Relaxed surfaces of V3B4 (Immm)

Miller indices refer to the conventional cell with roughly a = 3.0 Å, b = 3.0 Å, c = 13.2 Å. A slab's termination, or an adsorbate's site, needn't be the most stable one. Unless it was free, the lattice is the bulk crystal's, which may come from another functional.

A (112) slab (16 B and 12 V atoms), relaxed in r2SCAN:
28
Lattice="4.238 0 0 -0.0398 6.9094 0 0 0 21.5239" pbc="T T F"
B 1.082 1.455 7.334
B 0.025 5.437 7.515
V 3.159 2.024 7.575
B 0.006 0.179 7.766
V 2.088 6.319 7.846
V 1.038 3.583 8.023
B 3.149 4.259 7.996
B 3.247 0.722 9.298
B 2.153 4.795 9.445
V 1.109 1.376 9.521
V 0.03 5.615 9.767
V 3.236 2.935 9.977
B 2.155 6.427 10.023
B 1.113 3.591 10.195
B 1.165 0.071 11.329
V 3.281 0.726 11.547
B 0.083 4.143 11.501
V 2.209 4.956 11.757
V 1.169 2.285 12.003
B 0.086 5.776 12.079
B 3.269 2.939 12.226
V 1.24 0.078 13.501
B 3.327 6.311 13.528
V 0.15 4.252 13.678
B 2.272 3.482 13.758
V 3.357 1.637 13.949
B 2.214 5.134 14.008
B 1.196 2.206 14.19

A (112) slab with H added as an adsorbate (32 B, 1 H and 24 V atoms), relaxed in r2SCAN with the first 28 atoms held:
57
Lattice="4.1982 6.9094 0 -4.2778 6.9094 0 0 0 21.5239" pbc="T T F"
B -3.196 8.364 6.084
B 1.042 8.364 6.084
V -1.079 2.024 6.325
B 0.025 5.437 6.265
V -1.119 8.933 6.325
B -0.015 12.346 6.265
B 0.006 0.179 6.516
B -0.033 7.089 6.516
V -2.15 6.319 6.596
V 2.088 6.319 6.596
B -1.089 4.259 6.746
B -1.129 11.169 6.746
V 1.038 3.583 6.773
V 0.998 10.492 6.773
B -1.031 7.632 8.048
B 3.207 7.632 8.048
B -2.085 4.795 8.195
B 2.153 4.795 8.195
V -3.169 8.285 8.271
V 1.069 8.285 8.271
V 0.03 5.615 8.517
V -0.01 12.524 8.517
V -1.002 2.935 8.727
V -1.042 9.845 8.727
B -2.083 6.427 8.773
B 2.155 6.427 8.773
B 1.113 3.591 8.945
B 1.074 10.5 8.945
B -3.113 6.982 10.08
B 1.126 6.982 10.078
B 0.042 11.051 10.249
B 0.084 4.143 10.256
V -0.996 7.632 10.298
V 3.24 7.633 10.305
V -2.029 4.953 10.507
V 2.208 4.954 10.511
V 1.132 9.195 10.744
V 1.17 2.289 10.759
B 0.083 5.782 10.814
B 0.043 12.683 10.823
B -0.967 2.938 10.973
B -1.007 9.844 10.977
V -3.038 6.968 12.248
B -0.911 6.303 12.266
B 3.324 6.309 12.279
V 1.2 6.976 12.253
V 0.148 4.275 12.426
V 0.119 11.163 12.426
B -1.978 3.478 12.481
B -1.983 10.382 12.475
V -0.884 1.623 12.683
V -0.898 8.535 12.693
B -2.027 5.126 12.755
B 2.214 5.121 12.763
B 1.159 9.108 12.935
B 1.235 2.179 12.969
H 0.294 2.683 13.73

A (112) slab with OH added as an adsorbate (32 B, 1 H, 1 O and 24 V atoms), relaxed in r2SCAN with the first 28 atoms held:
58
Lattice="4.1982 6.9094 0 -4.2778 6.9094 0 0 0 21.5239" pbc="T T F"
B -3.196 8.364 6.084
B 1.042 8.364 6.084
V -1.079 2.024 6.325
B 0.025 5.437 6.265
V -1.119 8.933 6.325
B -0.015 12.346 6.265
B 0.006 0.179 6.516
B -0.033 7.089 6.516
V -2.15 6.319 6.596
V 2.088 6.319 6.596
B -1.089 4.259 6.746
B -1.129 11.169 6.746
V 1.038 3.583 6.773
V 0.998 10.492 6.773
B -1.031 7.632 8.048
B 3.207 7.632 8.048
B -2.085 4.795 8.195
B 2.153 4.795 8.195
V -3.169 8.285 8.271
V 1.069 8.285 8.271
V 0.03 5.615 8.517
V -0.01 12.524 8.517
V -1.002 2.935 8.727
V -1.042 9.845 8.727
B -2.083 6.427 8.773
B 2.155 6.427 8.773
B 1.113 3.591 8.945
B 1.074 10.5 8.945
B -3.111 6.987 10.082
B 1.126 6.984 10.076
B 0.042 11.054 10.244
B 0.084 4.146 10.257
V -0.995 7.632 10.297
V 3.242 7.634 10.298
V -2.025 4.953 10.507
V 2.205 4.955 10.508
V 1.131 9.193 10.74
V 1.163 2.297 10.795
B 0.082 5.787 10.807
B 0.042 12.684 10.814
B -0.968 2.937 10.984
B -1.005 9.846 10.968
B -0.91 6.3 12.263
B 3.324 6.307 12.277
V -3.038 6.958 12.251
V 1.205 6.98 12.25
B -2.005 3.484 12.413
V 0.146 4.28 12.437
B -1.959 10.386 12.421
V 0.123 11.171 12.415
V -0.904 1.619 12.699
V -0.89 8.535 12.688
B -2.021 5.12 12.763
B 2.214 5.115 12.765
B 1.163 9.113 12.94
B 1.293 2.16 13.055
O 0.28 2.782 14.002
H 0.511 2.81 14.935

A (112) slab with OH added as an adsorbate (32 B, 1 H, 1 O and 24 V atoms), relaxed in r2SCAN with the first 28 atoms held:
58
Lattice="4.1982 6.9094 0 -4.2778 6.9094 0 0 0 21.5239" pbc="T T F"
B -3.196 8.364 6.084
B 1.042 8.364 6.084
V -1.079 2.024 6.325
B 0.025 5.437 6.265
V -1.119 8.933 6.325
B -0.015 12.346 6.265
B 0.006 0.179 6.516
B -0.033 7.089 6.516
V -2.15 6.319 6.596
V 2.088 6.319 6.596
B -1.089 4.259 6.746
B -1.129 11.169 6.746
V 1.038 3.583 6.773
V 0.998 10.492 6.773
B -1.031 7.632 8.048
B 3.207 7.632 8.048
B -2.085 4.795 8.195
B 2.153 4.795 8.195
V -3.169 8.285 8.271
V 1.069 8.285 8.271
V 0.03 5.615 8.517
V -0.01 12.524 8.517
V -1.002 2.935 8.727
V -1.042 9.845 8.727
B -2.083 6.427 8.773
B 2.155 6.427 8.773
B 1.113 3.591 8.945
B 1.074 10.5 8.945
B -3.119 6.98 10.074
B 1.128 6.983 10.08
B 0.083 4.144 10.251
V -0.997 7.634 10.281
V 3.241 7.636 10.29
B 0.04 11.048 10.256
V 2.211 4.947 10.518
V -2.031 4.963 10.502
V 1.179 2.276 10.756
B 0.082 5.784 10.819
V 1.116 9.187 10.759
B 0.045 12.686 10.83
B -0.972 2.945 10.967
B -1.001 9.834 11.01
B -0.925 6.32 12.212
V -3.047 7.011 12.238
B 3.326 6.318 12.285
V 1.2 6.997 12.253
V 0.15 4.259 12.425
V 0.12 11.186 12.431
B -1.964 3.503 12.502
B -2.007 10.39 12.466
V -0.897 1.65 12.692
B -2.021 5.157 12.749
B 2.216 5.134 12.762
B 1.129 2.252 12.919
B 1.181 9.134 12.911
V -0.932 8.529 13.013
O -1.043 8.278 14.766
H -1.829 8.16 15.304
